Relaxed structures: F-43m InP(110) on P42/mnm MgH2(110)

3 cells of InP(110) on 4 of MgH2(110), with [001] along [001]; the film is strained by +1.5% and +1.2% in the plane and −0.9% along its normal. The learned potential PET-MAD placed the film on the substrate, for up to three pairs of terminations. DFT then relaxed up to 6 Å on each side of the interface, with the rest of the substrate held and the rest of the film rigid, and the same atoms of each slab alone.

The interface (96 H, 33 In, 48 Mg and 33 P atoms), relaxed in r2SCAN+rVV10:
210
Lattice="5.9754 0 0 0 12.6361 0 0 0 53.76" pbc="T T F"
H 0.012 6.309 6.512
H 2.999 6.309 6.512
H 0.012 12.627 6.512
H 2.999 12.627 6.512
Mg 1.504 6.31 7.609
Mg 4.491 6.31 7.609
Mg 1.504 12.628 7.609
Mg 4.491 12.628 7.609
H 1.497 1.965 7.744
H 4.485 1.965 7.744
H 1.497 4.335 7.723
H 4.485 4.335 7.723
H 1.497 8.283 7.744
H 4.485 8.283 7.744
H 1.497 10.653 7.723
H 4.485 10.653 7.723
Mg 0.005 3.152 7.97
Mg 2.992 3.152 7.97
Mg 0.005 9.47 7.97
Mg 2.992 9.47 7.97
H 0.001 6.309 9.026
H 2.989 6.309 9.026
H 0.001 12.627 9.026
H 2.989 12.627 9.026
H 0.001 3.158 9.813
H 2.989 3.158 9.813
H 0.001 9.476 9.813
H 2.989 9.476 9.813
Mg 0.002 6.312 10.941
Mg 2.99 6.312 10.941
Mg 0.002 12.63 10.941
Mg 2.99 12.63 10.941
H 1.495 1.239 11.009
H 4.482 1.239 11.009
Mg 1.494 3.153 11.048
Mg 4.481 3.153 11.048
H 1.495 5.068 11.016
H 4.482 5.068 11.016
H 1.495 7.557 11.009
H 4.482 7.557 11.009
Mg 1.494 9.471 11.048
Mg 4.481 9.471 11.048
H 1.495 11.386 11.016
H 4.482 11.386 11.016
H 0 3.159 12.225
H 2.988 3.159 12.225
H 0 9.477 12.225
H 2.988 9.477 12.225
H 0 0 12.918
H 2.988 0 12.918
H 0 6.318 12.918
H 2.988 6.318 12.918
Mg 1.494 0 14.151
Mg 4.481 0 14.151
H 1.494 1.926 14.151
H 4.481 1.926 14.151
Mg 0 3.159 14.151
Mg 2.988 3.159 14.151
H 1.494 4.392 14.151
H 4.481 4.392 14.151
Mg 1.494 6.318 14.151
Mg 4.481 6.318 14.151
H 1.494 8.244 14.151
H 4.481 8.244 14.151
Mg 0 9.477 14.151
Mg 2.988 9.477 14.151
H 1.494 10.71 14.151
H 4.481 10.71 14.151
H 0 0 15.384
H 2.988 0 15.384
H 0 6.318 15.384
H 2.988 6.318 15.384
H 0 3.159 16.077
H 2.988 3.159 16.077
H 0 9.477 16.077
H 2.988 9.477 16.077
Mg 0 0 17.31
Mg 2.988 0 17.31
H 1.494 1.233 17.31
H 4.481 1.233 17.31
Mg 1.494 3.159 17.31
Mg 4.481 3.159 17.31
H 1.494 5.085 17.31
H 4.481 5.085 17.31
Mg 0 6.318 17.31
Mg 2.988 6.318 17.31
H 1.494 7.551 17.31
H 4.481 7.551 17.31
Mg 1.494 9.477 17.31
Mg 4.481 9.477 17.31
H 1.494 11.403 17.31
H 4.481 11.403 17.31
H 0 3.159 18.543
H 2.988 3.159 18.543
H 0 9.477 18.543
H 2.988 9.477 18.543
H 0 0 19.236
H 2.988 0 19.236
H 0 6.318 19.236
H 2.988 6.318 19.236
H 1.485 8.227 20.417
Mg 0.011 9.471 20.45
Mg 2.978 9.486 20.426
H 1.477 10.709 20.413
H 1.509 1.932 20.521
H 4.485 1.929 20.528
Mg 2.996 3.15 20.5
Mg 0.008 3.157 20.451
H 1.514 4.38 20.491
H 4.473 4.385 20.499
Mg 1.51 6.317 20.455
Mg 4.461 6.322 20.487
H 4.488 8.233 20.464
H 4.501 10.701 20.457
Mg 1.516 12.622 20.498
Mg 4.475 12.62 20.525
H 0.019 6.194 21.628
H 0.031 0.047 21.725
H 2.957 6.304 21.782
H 2.987 12.612 21.76
H 2.917 9.49 22.264
H 0.019 3.186 22.394
H 0.045 9.446 22.375
H 3.011 3.197 22.583
H 4.595 7.484 23.387
Mg 4.432 9.418 23.431
Mg 5.962 6.21 23.461
H 4.555 11.333 23.483
H 4.417 1.212 23.649
Mg 1.44 3.152 23.64
H 1.493 11.329 23.626
Mg 0.064 12.627 23.626
H 1.65 1.228 23.733
Mg 4.585 3.107 23.677
H 1.315 7.489 23.652
Mg 1.489 9.42 23.659
H 4.461 5.048 23.773
H 1.555 5.09 23.829
Mg 2.982 6.551 23.833
Mg 3.04 12.43 23.884
H 3.021 8.937 24.54
H 0.051 3.375 24.922
H 5.834 9.29 24.926
H 2.828 2.752 25.605
In 5.507 0.311 26.362
P 3.639 6.829 26.357
P 3.468 11.281 26.431
In 4.85 9.143 26.606
P 3.716 2.472 26.711
In 4.89 4.713 26.882
In 2.136 6.919 28.471
P 0.633 9.011 28.493
In 2.136 11.149 28.546
P 0.72 4.756 28.61
P 0.58 0.538 28.691
In 2.059 2.569 28.688
P 3.607 6.877 30.598
In 5.143 8.954 30.612
P 3.616 11.027 30.644
In 5.048 0.505 30.704
P 3.652 2.661 30.672
In 5.1 4.787 30.663
P 0.646 0.53 32.709
In 2.119 2.636 32.71
P 0.646 4.742 32.709
In 2.119 6.848 32.71
P 0.646 8.954 32.709
In 2.119 11.06 32.71
In 5.107 0.53 34.772
P 3.633 2.636 34.772
In 5.107 4.742 34.772
P 3.633 6.848 34.772
In 5.107 8.954 34.772
P 3.633 11.06 34.772
P 0.646 0.53 36.834
In 2.119 2.636 36.835
P 0.646 4.742 36.834
In 2.119 6.848 36.835
P 0.646 8.954 36.834
In 2.119 11.06 36.835
In 5.107 0.53 38.897
P 3.633 2.636 38.897
In 5.107 4.742 38.897
P 3.633 6.848 38.897
In 5.107 8.954 38.897
P 3.633 11.06 38.897
P 0.646 0.53 40.959
In 2.119 2.636 40.96
P 0.646 4.742 40.959
In 2.119 6.848 40.96
P 0.646 8.954 40.959
In 2.119 11.06 40.96
In 5.088 0.535 42.986
P 3.605 2.64 43.044
In 5.088 4.747 42.986
P 3.605 6.852 43.044
In 5.088 8.959 42.986
P 3.605 11.064 43.044
P 0.643 0.534 45.067
P 0.643 4.747 45.067
P 0.643 8.959 45.067
In 2.104 2.641 45.154
In 2.104 6.853 45.154
In 2.104 11.065 45.154
In 4.692 0.537 46.692
In 4.692 4.749 46.692
In 4.692 8.961 46.692
P 3.47 2.641 47.338
P 3.47 6.853 47.338
P 3.47 11.065 47.338

The strained slab of F-43m InP(110) alone (33 In and 33 P atoms), relaxed in r2SCAN+rVV10:
66
Lattice="5.9754 0 0 0 12.6361 0 0 0 34.56" pbc="T T F"
P 3.513 2.608 6.763
P 3.513 6.82 6.763
P 3.513 11.032 6.763
In 4.736 0.502 7.419
In 4.736 4.714 7.419
In 4.736 8.926 7.419
In 2.165 2.607 8.947
In 2.165 6.819 8.947
In 2.165 11.031 8.947
P 0.694 0.501 9.045
P 0.694 4.713 9.045
P 0.694 8.925 9.045
In 5.139 0.501 11.12
P 3.655 2.607 11.071
In 5.139 4.713 11.12
P 3.655 6.819 11.071
In 5.139 8.925 11.12
P 3.655 11.031 11.071
P 0.696 0.499 13.155
In 2.17 2.604 13.155
P 0.696 4.711 13.155
In 2.17 6.816 13.155
P 0.696 8.923 13.155
In 2.17 11.028 13.155
In 5.157 0.498 15.218
P 3.684 2.605 15.217
In 5.157 4.71 15.218
P 3.684 6.817 15.217
In 5.157 8.922 15.218
P 3.684 11.029 15.217
P 0.696 0.499 17.28
In 2.17 2.604 17.281
P 0.696 4.711 17.28
In 2.17 6.816 17.281
P 0.696 8.923 17.28
In 2.17 11.028 17.281
In 5.157 0.498 19.343
P 3.684 2.605 19.342
In 5.157 4.71 19.343
P 3.684 6.817 19.342
In 5.157 8.922 19.343
P 3.684 11.029 19.342
P 0.696 0.499 21.405
In 2.17 2.604 21.406
P 0.696 4.711 21.405
In 2.17 6.816 21.406
P 0.696 8.923 21.405
In 2.17 11.028 21.406
In 5.138 0.503 23.432
In 5.138 4.715 23.432
In 5.138 8.927 23.432
P 3.655 2.608 23.49
P 3.655 6.821 23.49
P 3.655 11.032 23.49
P 0.693 0.503 25.513
P 0.693 4.715 25.513
P 0.693 8.927 25.513
In 2.154 2.609 25.6
In 2.154 6.821 25.6
In 2.154 11.033 25.6
In 4.742 0.505 27.137
In 4.742 4.717 27.137
In 4.742 8.929 27.137
P 3.52 2.609 27.784
P 3.52 6.821 27.784
P 3.52 11.034 27.784
